Relaxed structures: Pm-3m YbIn(100) on Pm-3m HfRu(100)

4 cells of YbIn(100) on 5 of HfRu(100), with [001] along [012]; the film is strained by −3.8% and −3.8% in the plane and +6.2% along its normal. The learned potential PET-MAD placed the film on the substrate, for up to three pairs of terminations. DFT then relaxed up to 6 Å on each side of the interface, with the rest of the substrate held and the rest of the film rigid, and the same atoms of each slab alone.

The interface (20 Hf, 16 In, 20 Ru and 16 Yb atoms), relaxed in r2SCAN+rVV10:
72
Lattice="3.2194 6.4389 0 -6.4389 3.2194 0 0 0 40.96" pbc="T T F"
Hf -6.436 3.223 6.671
Hf -3.217 3.223 6.671
Hf 0.003 3.223 6.671
Hf -3.217 6.442 6.671
Hf 0.003 6.442 6.671
Ru -1.609 1.608 8.21
Ru -4.829 4.827 8.21
Ru -1.609 4.827 8.21
Ru 1.61 4.827 8.21
Ru -1.609 8.047 8.21
Hf -6.436 3.219 9.898
Hf -3.217 3.219 9.898
Hf 0.003 3.219 9.898
Hf -3.217 6.439 9.898
Hf 0.003 6.439 9.898
Ru -1.61 1.61 11.5
Ru -4.829 4.829 11.5
Ru -1.61 4.829 11.5
Ru 1.61 4.829 11.5
Ru -1.61 8.049 11.5
Hf -3.22 3.221 13.146
Hf -0.001 3.22 13.146
Hf -3.219 6.44 13.146
Hf 0 6.438 13.146
Hf 0 0.001 13.162
Ru -1.611 1.608 14.702
Ru -4.832 4.831 14.702
Ru -1.61 4.83 14.691
Ru 1.612 4.829 14.702
Ru -1.61 8.052 14.702
Hf -0.001 0.001 16.445
Hf -3.235 3.227 16.373
Hf -0.007 3.206 16.373
Hf 0.014 6.434 16.373
Hf -3.213 6.455 16.373
Ru -1.611 4.831 17.823
Ru -1.665 1.599 17.874
Ru 1.621 4.776 17.874
Ru -4.842 4.885 17.874
Ru -1.556 8.062 17.874
In -0.155 3.157 19.513
In -3.285 3.375 19.512
In 0.064 6.287 19.512
In -3.067 6.506 19.513
Yb -0.001 0.003 19.944
Yb -3.22 1.612 22
Yb 1.608 3.223 22
Yb -1.613 4.832 21.991
In -0.739 2.231 23.772
In -4.214 3.958 23.77
In 0.989 5.705 23.771
In -2.484 7.436 23.769
Yb -0.002 0.003 25.831
Yb -3.222 1.613 25.831
Yb 1.607 3.222 25.831
Yb -1.612 4.832 25.831
In -0.807 2.417 27.818
In -4.027 4.027 27.818
In 0.803 5.637 27.818
In -2.417 7.247 27.818
Yb 1.606 3.22 29.904
Yb -1.613 4.83 29.904
Yb 3.216 6.44 29.904
Yb -0.003 8.049 29.904
In -0.809 2.416 32.045
In -4.029 4.026 32.045
In 0.801 5.636 32.045
In -2.419 7.245 32.045
Yb 1.606 3.22 34.029
Yb -1.613 4.83 34.029
Yb 3.216 6.44 34.029
Yb -0.003 8.049 34.029

The strained slab of Pm-3m YbIn(100) alone (16 In and 16 Yb atoms), relaxed in r2SCAN+rVV10:
32
Lattice="3.2194 6.4389 0 -6.4389 3.2194 0 0 0 28" pbc="T T F"
In -1.005 2.351 7.034
In -3.962 3.83 7.033
In 0.738 5.836 7.034
In -2.22 7.314 7.033
Yb 1.607 3.223 8.646
Yb -0.003 0.004 8.897
Yb -1.613 4.833 8.894
Yb -3.222 1.614 9.155
In -0.69 2.459 10.906
In -4.066 4.146 10.906
In 0.84 5.521 10.905
In -2.534 7.208 10.906
Yb -0.003 0.005 12.988
Yb -3.223 1.614 12.988
Yb 1.606 3.224 12.988
Yb -1.613 4.834 12.988
In -0.808 2.419 14.976
In -4.028 4.029 14.976
In 0.802 5.639 14.976
In -2.418 7.249 14.976
Yb -0.004 0.003 17.061
Yb -3.224 1.612 17.061
Yb 1.605 3.222 17.061
Yb -1.614 4.832 17.061
In -0.81 2.418 19.203
In -4.029 4.028 19.203
In 0.8 5.638 19.203
In -2.42 7.247 19.203
Yb -0.004 0.003 21.186
Yb -3.224 1.612 21.186
Yb 1.605 3.222 21.186
Yb -1.614 4.832 21.186

The interface (20 Hf, 16 In, 20 Ru and 16 Yb atoms), relaxed in r2SCAN+rVV10:
72
Lattice="3.2194 6.4389 0 -6.4389 3.2194 0 0 0 40.96" pbc="T T F"
Ru -1.61 1.605 6.525
Ru -4.829 4.825 6.525
Ru -1.61 4.825 6.525
Ru 1.609 4.825 6.525
Ru -1.61 8.044 6.525
Hf -3.218 3.216 7.827
Hf 0.001 3.216 7.827
Hf -3.219 6.435 7.827
Hf 0.001 6.435 7.827
Hf -3.218 9.654 7.827
Ru -1.609 1.608 9.542
Ru -4.828 4.827 9.542
Ru -1.609 4.827 9.542
Ru 1.611 4.827 9.542
Ru -1.609 8.046 9.542
Hf 0 0 11.081
Hf -3.219 3.219 11.081
Hf 0 3.219 11.081
Hf -3.219 6.439 11.081
Hf 0 6.439 11.081
Ru -1.61 1.607 12.748
Ru -1.61 4.832 12.748
Ru 1.607 4.829 12.748
Ru -1.607 8.049 12.748
Ru -4.83 4.829 12.754
Hf -3.217 3.219 14.31
Hf -0.004 3.22 14.309
Hf -3.22 6.442 14.31
Hf -0.001 6.439 14.303
Hf 3.218 6.436 14.309
Ru -1.619 1.6 15.971
Ru -4.831 4.829 15.993
Ru -1.603 4.839 15.971
Ru 1.599 4.838 15.971
Ru -1.601 8.041 15.972
Hf -0.003 6.437 17.531
Hf -0.046 3.094 17.569
Hf -6.315 3.176 17.568
Hf -3.177 3.347 17.569
Hf -3.349 6.484 17.569
In -1.368 1.161 19.804
In 1.155 4.583 19.808
In -1.86 5.28 19.807
In -1.166 8.293 19.803
Yb -4.833 4.828 21.031
Yb -1.612 3.221 22.061
Yb -3.223 8.049 22.061
Yb -0.002 6.441 22.22
In -0.639 0.867 23.92
In -4.088 2.582 23.92
In 0.862 3.859 23.922
In -2.584 5.575 23.921
Yb -1.613 3.221 25.975
Yb -4.832 4.83 25.975
Yb -0.003 6.44 25.975
Yb -3.222 8.05 25.975
In -0.808 0.806 27.963
In -4.027 2.416 27.963
In 0.802 4.026 27.963
In -2.418 5.635 27.963
Yb -1.614 3.219 30.048
Yb -4.833 4.829 30.048
Yb -0.004 6.438 30.048
Yb -3.223 8.048 30.048
In -0.81 0.805 32.19
In -4.029 2.415 32.19
In 0.8 4.024 32.19
In -2.419 5.634 32.19
Yb -1.614 3.219 34.173
Yb -4.833 4.829 34.173
Yb -0.004 6.438 34.173
Yb -3.224 8.048 34.173

The interface (20 Hf, 16 In, 20 Ru and 16 Yb atoms), relaxed in r2SCAN+rVV10:
72
Lattice="3.2194 6.4389 0 -6.4389 3.2194 0 0 0 40.96" pbc="T T F"
Hf -6.436 3.223 6.56
Hf -3.217 3.223 6.56
Hf 0.003 3.223 6.56
Hf -3.217 6.442 6.56
Hf 0.003 6.442 6.56
Ru -1.609 1.608 8.099
Ru -4.829 4.827 8.099
Ru -1.609 4.827 8.099
Ru 1.61 4.827 8.099
Ru -1.609 8.047 8.099
Hf -6.436 3.219 9.787
Hf -3.217 3.219 9.787
Hf 0.003 3.219 9.787
Hf -3.217 6.439 9.787
Hf 0.003 6.439 9.787
Ru -1.61 1.61 11.389
Ru -4.829 4.829 11.389
Ru -1.61 4.829 11.389
Ru 1.61 4.829 11.389
Ru -1.61 8.049 11.389
Hf -3.22 3.217 13.036
Hf -0.002 3.22 13.035
Hf -3.219 6.439 13.036
Hf 3.217 6.437 13.037
Hf -0.001 6.438 13.052
Ru -1.617 1.608 14.569
Ru -4.832 4.827 14.582
Ru -1.607 4.827 14.568
Ru 1.607 4.833 14.57
Ru -1.613 8.042 14.568
Hf -0.007 0.02 16.279
Hf -3.248 3.214 16.274
Hf 0.019 3.219 16.273
Hf -3.222 6.412 16.276
Hf -0.003 6.436 16.341
Ru -1.611 1.683 17.673
Ru -1.62 4.75 17.671
Ru 1.678 4.819 17.675
Ru -1.692 8.045 17.67
Ru -4.837 4.821 17.801
Yb -3.455 2.738 19.63
Yb 0.204 3.676 19.623
Yb -2.751 6.204 19.635
Yb 2.713 6.656 19.646
In -0.022 6.412 21.721
In -4.851 4.822 21.751
In -1.614 3.202 21.999
In -3.24 8.028 22
Yb -0.835 0.806 23.828
Yb -4.067 2.39 23.842
Yb 0.812 4.014 23.847
Yb -2.426 5.592 23.828
In -1.629 3.2 25.863
In -4.849 4.81 25.863
In -0.02 6.42 25.863
In -3.239 8.029 25.863
Yb -0.824 0.786 27.851
Yb -4.044 2.395 27.851
Yb 0.785 4.005 27.851
Yb -2.434 5.615 27.851
In -1.63 3.2 29.949
In -4.85 4.809 29.949
In -0.021 6.419 29.949
In -3.24 8.029 29.949
Yb -0.824 0.785 31.984
Yb -4.043 2.395 31.984
Yb 0.786 4.005 31.984
Yb -2.434 5.614 31.984
In -1.629 3.199 34.025
In -4.849 4.809 34.025
In -0.019 6.419 34.025
In -3.239 8.028 34.025

The strained slab of Pm-3m YbIn(100) alone (16 In and 16 Yb atoms), relaxed in r2SCAN+rVV10:
32
Lattice="3.2194 6.4389 0 -6.4389 3.2194 0 0 0 28" pbc="T T F"
Yb -4.143 2.326 7.034
Yb -0.922 0.717 7.095
Yb 0.687 3.936 7.093
Yb -2.533 5.547 7.118
In -1.749 3.118 9.033
In -4.945 4.716 9.034
In -0.119 6.376 9.033
In -3.316 7.975 9.034
Yb -0.923 0.718 11.117
Yb -4.141 2.327 11.144
Yb 0.688 3.937 11.103
Yb -2.532 5.546 11.108
In -1.727 3.132 13.181
In -4.946 4.742 13.181
In -0.117 6.352 13.181
In -3.337 7.962 13.181
Yb -0.922 0.718 15.169
Yb -4.141 2.328 15.169
Yb 0.688 3.937 15.169
Yb -2.532 5.547 15.169
In -1.728 3.132 17.267
In -4.947 4.742 17.267
In -0.118 6.351 17.267
In -3.338 7.961 17.267
Yb -0.921 0.717 19.302
Yb -4.141 2.327 19.302
Yb 0.688 3.937 19.302
Yb -2.531 5.547 19.302
In -1.727 3.131 21.343
In -4.946 4.741 21.343
In -0.117 6.351 21.343
In -3.336 7.961 21.343
